Relaxed structures from a DFT study of Cl at the coincidence interface of Mo(001) with TiN(001)

They can include metastable forms and reference structures, such as a clean host or a free molecule. Learned potentials proposed many of the starting structures, and made any amorphous part.

A slab (ClMo74N36Ti36), relaxed in r2SCAN with the first 26 atoms held:
147
Lattice="6.3013 6.3013 0 -6.3013 6.3013 0 0 0 35.49" pbc="T T F"
Ti 0.128 2.231 12.841
N -2.032 6.373 12.768
Ti 2.118 4.221 12.874
Ti 0.077 6.375 12.884
Ti -2.03 8.482 12.884
Ti 2.101 8.51 12.869
Ti 0.106 10.506 12.869
Ti -2.035 4.213 12.968
N -4.114 4.291 12.956
N 0.045 4.298 12.969
N 4.235 4.281 12.975
N 2.178 6.338 12.975
Ti -4.191 6.37 12.968
Ti 4.269 6.372 12.971
N 0.043 8.448 12.971
N -4.107 8.45 12.969
N 0.029 0.049 13.082
N -2.054 2.132 13.082
Mo -3.588 4.816 15.112
Mo -0.289 4.812 15.117
Mo 2.977 5.08 15.126
Mo -3.592 8.115 15.117
Mo -0.277 8.128 15.126
Mo -0.518 1.585 15.201
Mo 3.044 7.966 15.172
Mo -0.438 11.449 15.172
N 0.052 2.156 6.526
N -2.043 4.259 6.495
N 2.16 4.264 6.509
N -4.146 6.362 6.495
N 0.057 6.362 6.499
N 4.257 6.361 6.512
N -2.044 8.463 6.498
N 2.162 8.458 6.517
N 0.053 10.567 6.518
Ti 0.056 0.059 6.684
Ti -2.044 2.161 6.684
Ti 2.158 2.158 6.675
Ti -4.143 4.262 6.677
Ti 0.055 4.262 6.675
Ti 4.256 4.261 6.679
Ti -2.044 6.361 6.652
Ti 2.158 6.36 6.679
Ti 0.056 8.46 6.673
N -2.045 6.361 8.646
N 0.056 0.06 8.691
N -2.043 2.16 8.691
Ti 0.06 2.164 8.718
N 2.158 2.157 8.674
N -4.142 4.264 8.68
Ti -2.045 4.257 8.668
N 0.053 4.262 8.674
Ti 2.15 4.254 8.69
N 4.259 4.261 8.679
Ti -4.149 6.361 8.668
Ti 0.061 6.362 8.676
N 2.157 6.363 8.679
Ti 4.259 6.363 8.692
Ti -2.043 8.465 8.676
N 0.055 8.46 8.669
Ti 2.152 8.468 8.702
Ti 0.062 10.557 8.701
Ti 0.039 0.058 10.831
Ti -2.046 2.143 10.833
N 0.057 2.162 10.809
N -2.043 4.249 10.832
Ti -4.121 4.285 10.791
Ti 0.038 4.279 10.782
N 2.155 4.259 10.808
Ti 4.254 4.294 10.809
Ti -2.057 6.348 10.799
N -4.156 6.362 10.831
N 0.064 6.363 10.81
Ti 2.19 6.358 10.807
Ti -4.126 8.443 10.781
N -2.042 8.47 10.811
Ti 0.046 8.452 10.769
N 2.159 8.463 10.813
N 0.058 10.563 10.813
N 4.263 6.367 10.853
Mo 1.242 3.347 16.614
Mo -1.914 6.491 16.564
Mo 1.224 6.498 16.613
Mo -1.907 9.628 16.61
Mo 1.232 9.637 16.625
Mo -1.909 3.366 16.652
Mo -5.04 6.496 16.652
Mo 4.383 6.487 16.806
Mo -3.481 4.925 18.234
Mo -0.338 4.929 18.229
Mo 2.801 4.905 18.233
Mo -3.475 8.068 18.231
Mo -0.344 8.061 18.227
Mo 2.795 8.078 18.246
Mo -0.327 11.201 18.249
Mo -0.326 1.778 18.258
Mo 1.239 3.343 19.793
Mo -1.912 3.351 19.803
Mo -5.055 6.492 19.8
Mo -1.912 6.495 19.768
Mo 1.231 6.49 19.794
Mo -1.915 9.636 19.788
Mo 1.237 9.643 19.804
Mo 4.389 6.492 19.854
Mo -0.337 1.769 21.394
Mo -3.486 4.918 21.382
Mo -0.338 4.919 21.38
Mo 2.812 4.915 21.384
Mo -3.486 8.068 21.385
Mo -0.341 8.066 21.375
Mo 2.813 8.069 21.384
Mo -0.337 11.217 21.39
Mo 1.238 3.345 22.945
Mo -5.065 6.49 22.947
Mo -1.914 6.493 22.949
Mo -1.913 3.34 22.959
Mo 1.239 6.495 22.972
Mo 4.389 6.493 22.976
Mo -1.914 9.643 22.954
Mo 1.237 9.641 22.974
Mo -0.362 1.768 24.535
Mo -3.478 4.905 24.523
Mo -0.349 4.932 24.522
Mo 2.82 4.928 24.522
Mo -3.461 8.066 24.535
Mo -0.34 8.067 24.511
Mo 2.812 8.068 24.513
Mo -0.347 11.205 24.524
Mo -1.931 3.338 26.148
Mo 1.239 3.349 26.066
Mo -5.064 6.485 26.066
Mo -1.897 6.497 26.145
Mo 1.236 6.5 26.135
Mo -1.894 9.637 26.145
Mo 1.238 9.637 26.137
Mo 4.369 6.498 26.152
Mo -0.258 1.77 27.649
Mo -0.297 4.821 27.588
Mo 2.767 4.808 27.59
Mo -3.529 5.017 27.59
Mo -3.562 8.067 27.647
Mo -0.324 8.061 27.571
Mo 2.78 8.071 27.57
Mo -0.295 11.323 27.591
Mo 1.237 3.348 28.977
Mo -5.063 6.488 28.974
Cl 1.229 8.068 29.556

A slab (ClMo73N36Ti36), relaxed in r2SCAN with the first 26 atoms held:
146
Lattice="6.3013 6.3013 0 -6.3013 6.3013 0 0 0 35.49" pbc="T T F"
Ti 0.128 2.231 12.841
N -2.032 6.373 12.768
Ti 2.118 4.221 12.874
Ti 0.077 6.375 12.884
Ti -2.03 8.482 12.884
Ti 2.101 8.51 12.869
Ti 0.106 10.506 12.869
Ti -2.035 4.213 12.968
N -4.114 4.291 12.956
N 0.045 4.298 12.969
N 4.235 4.281 12.975
N 2.178 6.338 12.975
Ti -4.191 6.37 12.968
Ti 4.269 6.372 12.971
N 0.043 8.448 12.971
N -4.107 8.45 12.969
N 0.029 0.049 13.082
N -2.054 2.132 13.082
Mo -3.588 4.816 15.112
Mo -0.289 4.812 15.117
Mo 2.977 5.08 15.126
Mo -3.592 8.115 15.117
Mo -0.277 8.128 15.126
Mo -0.518 1.585 15.201
Mo 3.044 7.966 15.172
Mo -0.438 11.449 15.172
N 0.052 2.156 6.526
N -2.043 4.259 6.495
N 2.16 4.264 6.509
N -4.146 6.362 6.495
N 0.057 6.362 6.499
N 4.258 6.362 6.512
N -2.044 8.463 6.498
N 2.162 8.458 6.517
N 0.053 10.567 6.517
Ti 0.056 0.059 6.684
Ti -2.045 2.161 6.684
Ti 2.158 2.158 6.675
Ti -4.143 4.263 6.677
Ti 0.055 4.262 6.675
Ti 4.256 4.261 6.678
Ti -2.045 6.361 6.652
Ti 2.158 6.361 6.679
Ti 0.055 8.46 6.673
N -2.045 6.361 8.646
N 0.056 0.06 8.691
N -2.043 2.16 8.691
Ti 0.06 2.164 8.718
N 2.158 2.157 8.674
N -4.142 4.264 8.68
Ti -2.045 4.257 8.668
N 0.053 4.262 8.674
Ti 2.15 4.254 8.69
N 4.259 4.261 8.679
Ti -4.149 6.361 8.668
Ti 0.061 6.362 8.676
N 2.158 6.363 8.679
Ti 4.259 6.363 8.691
Ti -2.043 8.465 8.676
N 0.055 8.46 8.669
Ti 2.152 8.468 8.702
Ti 0.062 10.557 8.701
Ti 0.04 0.058 10.831
Ti -2.046 2.143 10.833
N 0.057 2.162 10.809
N -2.043 4.249 10.832
Ti -4.121 4.285 10.79
Ti 0.038 4.279 10.782
N 2.156 4.259 10.807
Ti 4.254 4.294 10.809
Ti -2.057 6.348 10.798
N -4.156 6.362 10.831
N 0.064 6.363 10.81
Ti 2.19 6.358 10.807
Ti -4.127 8.443 10.781
N -2.042 8.47 10.811
Ti 0.047 8.452 10.768
N 2.159 8.463 10.813
N 0.058 10.563 10.813
N 4.263 6.367 10.853
Mo 1.242 3.347 16.613
Mo -5.039 6.496 16.649
Mo -1.912 6.491 16.561
Mo 1.224 6.499 16.61
Mo -1.906 9.628 16.606
Mo 1.231 9.636 16.619
Mo -1.909 3.366 16.65
Mo 4.383 6.487 16.806
Mo -3.48 4.926 18.238
Mo -0.335 4.93 18.227
Mo 2.802 4.905 18.238
Mo -3.474 8.068 18.231
Mo -0.342 8.061 18.235
Mo 2.797 8.077 18.244
Mo -0.327 11.202 18.25
Mo -0.325 1.778 18.257
Mo 1.241 3.344 19.793
Mo -1.91 3.351 19.798
Mo -5.055 6.493 19.795
Mo -1.91 6.495 19.761
Mo 1.233 6.49 19.791
Mo -1.913 9.636 19.785
Mo 1.239 9.644 19.798
Mo 4.39 6.491 19.855
Mo -0.339 1.77 21.384
Mo -3.486 4.919 21.394
Mo -0.336 4.922 21.374
Mo 2.812 4.915 21.402
Mo -3.484 8.07 21.381
Mo -0.338 8.067 21.394
Mo 2.813 8.068 21.375
Mo -0.338 11.215 21.39
Mo -1.918 3.344 22.947
Mo 1.24 3.345 22.949
Mo -5.065 6.49 22.937
Mo -1.907 6.501 22.929
Mo 1.235 6.503 22.964
Mo 4.384 6.489 22.977
Mo -1.908 9.643 22.955
Mo 1.231 9.639 22.963
Mo -0.361 1.767 24.508
Mo -3.487 4.909 24.537
Mo -0.344 4.944 24.515
Mo -3.459 8.067 24.527
Mo 2.795 8.068 24.487
Mo -0.342 11.201 24.541
Mo 2.816 4.927 24.558
Mo -0.325 8.069 24.584
Mo -5.056 6.507 26.038
Mo -1.942 3.329 26.119
Mo 1.217 3.345 26.067
Mo -1.919 6.476 26.083
Mo 1.251 6.497 26.146
Mo 4.369 6.507 26.145
Mo -1.893 9.633 26.083
Mo 1.268 9.666 26.126
Mo 2.872 8.085 27.491
Mo -0.278 1.779 27.623
Mo -0.345 4.799 27.582
Mo 2.68 4.819 27.594
Mo -3.515 5.018 27.581
Mo -3.598 8.086 27.647
Mo -0.286 11.31 27.645
Cl -1.65 9.588 28.822
Mo 1.09 3.364 28.991
Mo -5.054 6.487 28.951

A slab (ClMo74N36Ti36), relaxed in r2SCAN with the first 26 atoms held:
147
Lattice="6.3013 6.3013 0 -6.3013 6.3013 0 0 0 35.49" pbc="T T F"
Ti 0.128 2.231 12.841
N -2.032 6.373 12.768
Ti 2.118 4.221 12.874
Ti 0.077 6.375 12.884
Ti -2.03 8.482 12.884
Ti 2.101 8.51 12.869
Ti 0.106 10.506 12.869
Ti -2.035 4.213 12.968
N -4.114 4.291 12.956
N 0.045 4.298 12.969
N 4.235 4.281 12.975
N 2.178 6.338 12.975
Ti -4.191 6.37 12.968
Ti 4.269 6.372 12.971
N 0.043 8.448 12.971
N -4.107 8.45 12.969
N 0.029 0.049 13.082
N -2.054 2.132 13.082
Mo -3.588 4.816 15.112
Mo -0.289 4.812 15.117
Mo 2.977 5.08 15.126
Mo -3.592 8.115 15.117
Mo -0.277 8.128 15.126
Mo -0.518 1.585 15.201
Mo 3.044 7.966 15.172
Mo -0.438 11.449 15.172
Cl 0.087 8.491 4.075
Ti 0.054 8.459 6.417
N 0.053 2.157 6.541
N -2.042 4.259 6.505
N 2.16 4.264 6.521
N -4.146 6.363 6.505
N 0.057 6.35 6.546
N 4.259 6.363 6.519
N -2.055 8.463 6.546
Ti -2.041 6.364 6.647
N 2.177 8.459 6.571
N 0.053 10.582 6.571
Ti 0.057 0.063 6.688
Ti -2.041 2.162 6.687
Ti 2.157 2.158 6.679
Ti -4.146 4.26 6.671
Ti 0.055 4.261 6.679
Ti 2.156 6.366 6.672
Ti -2.039 10.562 6.672
N -2.046 6.36 8.643
N 0.056 8.462 8.642
N -2.049 2.161 8.689
Ti 0.063 2.168 8.724
N -4.141 4.264 8.676
Ti -2.042 4.256 8.668
N 0.054 4.27 8.675
Ti 2.148 4.252 8.689
N 4.258 4.263 8.674
N -6.244 6.357 8.69
Ti -4.15 6.364 8.669
Ti 0.059 6.39 8.676
N 2.159 6.362 8.675
Ti 4.263 6.367 8.691
N -4.136 8.459 8.675
Ti -2.016 8.465 8.675
Ti 2.124 8.467 8.702
Ti 0.062 10.529 8.702
Ti 0.039 0.058 10.829
Ti -2.046 2.143 10.831
N 0.056 2.161 10.812
N -2.044 4.25 10.832
Ti -4.121 4.284 10.786
Ti 0.038 4.28 10.78
N 2.156 4.26 10.809
Ti 4.255 4.295 10.804
Ti -2.056 6.349 10.798
N -4.155 6.361 10.832
N 0.065 6.366 10.812
Ti 2.19 6.358 10.803
Ti -4.125 8.443 10.78
N -2.04 8.471 10.812
Ti 0.046 8.452 10.802
N 2.158 8.463 10.813
N 0.058 10.563 10.813
N 4.263 6.367 10.853
Mo 1.244 3.349 16.615
Mo -1.911 6.492 16.566
Mo 1.226 6.499 16.614
Mo -1.905 9.629 16.611
Mo 1.234 9.638 16.626
Mo -1.907 3.367 16.652
Mo -5.038 6.497 16.652
Mo 4.385 6.488 16.806
Mo -3.478 4.926 18.235
Mo -0.335 4.932 18.23
Mo 2.804 4.908 18.234
Mo -3.472 8.069 18.231
Mo -0.341 8.062 18.227
Mo 2.798 8.08 18.247
Mo -0.323 1.78 18.258
Mo -0.324 11.203 18.25
Mo 1.243 3.346 19.793
Mo -1.908 3.354 19.804
Mo -5.051 6.494 19.8
Mo -1.909 6.496 19.77
Mo 1.235 6.493 19.797
Mo -1.911 9.638 19.789
Mo 1.241 9.645 19.807
Mo 4.394 6.494 19.854
Mo -0.332 1.771 21.393
Mo -3.482 4.92 21.382
Mo -0.333 4.922 21.38
Mo 2.816 4.918 21.385
Mo -3.482 8.07 21.384
Mo -0.337 8.069 21.375
Mo 2.818 8.071 21.384
Mo -0.331 11.219 21.39
Mo 1.243 3.347 22.943
Mo -5.059 6.494 22.945
Mo -1.909 3.344 22.96
Mo -1.906 6.495 22.95
Mo 1.244 6.499 22.977
Mo 4.393 6.495 22.976
Mo -1.907 9.647 22.955
Mo 1.243 9.643 22.98
Mo -0.352 1.771 24.528
Mo -3.478 4.906 24.528
Mo -0.336 4.938 24.527
Mo 2.819 4.934 24.525
Mo -3.459 8.069 24.528
Mo -0.323 8.07 24.511
Mo 2.808 8.072 24.512
Mo -0.334 11.206 24.528
Mo -1.928 3.337 26.143
Mo 1.245 3.356 26.065
Mo -5.057 6.484 26.066
Mo -1.887 6.505 26.14
Mo 4.372 6.506 26.144
Mo -1.884 9.636 26.137
Mo 1.243 6.514 26.176
Mo 1.244 9.629 26.178
Mo -0.461 8.071 27.526
Mo 2.937 8.072 27.524
Mo -0.24 1.774 27.649
Mo -0.263 4.832 27.594
Mo 2.749 4.819 27.595
Mo -3.548 5.016 27.595
Mo -3.567 8.071 27.648
Mo -0.262 11.319 27.596
Mo 1.243 3.363 28.992
Mo -5.055 6.482 28.99

A slab (ClMo73N36Ti36), relaxed in r2SCAN with the first 26 atoms held:
146
Lattice="6.3013 6.3013 0 -6.3013 6.3013 0 0 0 35.49" pbc="T T F"
Ti 0.128 2.231 12.841
N -2.032 6.373 12.768
Ti 2.118 4.221 12.874
Ti 0.077 6.375 12.884
Ti -2.03 8.482 12.884
Ti 2.101 8.51 12.869
Ti 0.106 10.506 12.869
Ti -2.035 4.213 12.968
N -4.114 4.291 12.956
N 0.045 4.298 12.969
N 4.235 4.281 12.975
N 2.178 6.338 12.975
Ti -4.191 6.37 12.968
Ti 4.269 6.372 12.971
N 0.043 8.448 12.971
N -4.107 8.45 12.969
N 0.029 0.049 13.082
N -2.054 2.132 13.082
Mo -3.588 4.816 15.112
Mo -0.289 4.812 15.117
Mo 2.977 5.08 15.126
Mo -3.592 8.115 15.117
Mo -0.277 8.128 15.126
Mo -0.518 1.585 15.201
Mo 3.044 7.966 15.172
Mo -0.438 11.449 15.172
Cl 0.088 8.492 4.076
Ti 0.054 8.459 6.416
N 0.053 2.157 6.54
N -2.042 4.259 6.504
N 2.161 4.265 6.521
N -4.146 6.364 6.504
N 0.058 6.35 6.545
N 4.259 6.363 6.518
N -2.055 8.463 6.545
Ti -2.041 6.364 6.646
N 2.177 8.459 6.57
N 0.053 10.583 6.57
Ti 0.057 0.063 6.686
Ti -2.041 2.162 6.686
Ti 2.157 2.159 6.679
Ti -4.146 4.26 6.67
Ti 0.055 4.261 6.678
Ti 2.157 6.366 6.671
Ti -2.039 10.562 6.671
N -2.046 6.36 8.643
N 0.057 8.462 8.642
N 0.057 0.056 8.69
N -2.048 2.162 8.689
Ti 0.063 2.168 8.724
N -4.141 4.265 8.676
Ti -2.042 4.256 8.668
N 0.054 4.27 8.675
Ti 2.148 4.252 8.689
N 4.258 4.263 8.674
Ti -4.15 6.364 8.668
Ti 0.059 6.389 8.675
N 2.159 6.362 8.674
Ti 4.263 6.367 8.691
N -4.136 8.459 8.674
Ti -2.016 8.465 8.675
Ti 2.125 8.467 8.702
Ti 0.062 10.53 8.702
Ti 0.039 0.058 10.83
Ti -2.046 2.143 10.831
N 0.056 2.161 10.812
N -2.044 4.25 10.832
Ti -4.121 4.284 10.786
Ti 0.038 4.28 10.78
N 2.156 4.26 10.808
Ti 4.255 4.294 10.804
Ti -2.056 6.35 10.797
N -4.155 6.362 10.832
N 0.065 6.366 10.812
Ti 2.19 6.359 10.803
Ti -4.126 8.444 10.78
N -2.04 8.471 10.811
Ti 0.046 8.452 10.8
N 2.158 8.464 10.813
N 0.058 10.563 10.813
N 4.263 6.367 10.853
Mo 1.246 3.348 16.613
Mo -1.909 6.493 16.562
Mo 1.227 6.5 16.61
Mo -1.903 9.629 16.606
Mo 1.235 9.638 16.62
Mo -1.906 3.368 16.651
Mo -5.036 6.497 16.65
Mo 4.386 6.488 16.805
Mo -3.475 4.929 18.24
Mo -0.331 4.931 18.228
Mo 2.807 4.907 18.238
Mo -3.469 8.07 18.23
Mo -0.338 8.062 18.234
Mo 2.802 8.08 18.246
Mo -0.321 11.204 18.248
Mo -0.32 1.78 18.257
Mo 1.247 3.345 19.793
Mo -1.904 3.354 19.802
Mo -5.048 6.495 19.8
Mo -1.904 6.498 19.764
Mo 1.239 6.492 19.793
Mo -1.907 9.639 19.784
Mo 1.246 9.647 19.8
Mo 4.397 6.495 19.853
Mo -0.33 1.773 21.387
Mo -3.478 4.922 21.397
Mo -0.329 4.924 21.375
Mo 2.821 4.918 21.399
Mo -3.477 8.071 21.38
Mo -0.33 8.071 21.395
Mo 2.822 8.072 21.378
Mo -0.328 11.22 21.384
Mo 1.248 3.349 22.946
Mo -5.054 6.494 22.947
Mo -1.897 6.501 22.933
Mo -1.898 9.642 22.939
Mo -1.909 3.348 22.955
Mo 1.245 6.503 22.963
Mo 4.394 6.493 22.971
Mo 1.244 9.641 22.965
Mo -0.352 1.772 24.515
Mo -3.476 4.909 24.547
Mo -0.334 4.947 24.517
Mo 2.823 4.934 24.545
Mo -3.441 8.072 24.523
Mo 2.807 8.073 24.496
Mo -0.334 11.198 24.517
Mo -0.313 8.071 24.585
Mo -1.923 3.337 26.14
Mo 1.236 3.347 26.064
Mo -5.066 6.494 26.064
Mo -1.893 6.492 26.092
Mo 1.268 6.49 26.134
Mo 4.378 6.509 26.142
Mo -1.893 9.652 26.092
Mo 1.267 9.653 26.133
Mo 2.87 8.074 27.493
Mo -0.239 1.776 27.627
Mo -0.313 4.826 27.569
Mo 2.78 4.798 27.596
Mo -3.516 5.04 27.599
Mo -3.57 8.071 27.644
Mo -0.309 11.326 27.569
Mo 1.259 3.357 28.973
Mo -5.036 6.49 28.97
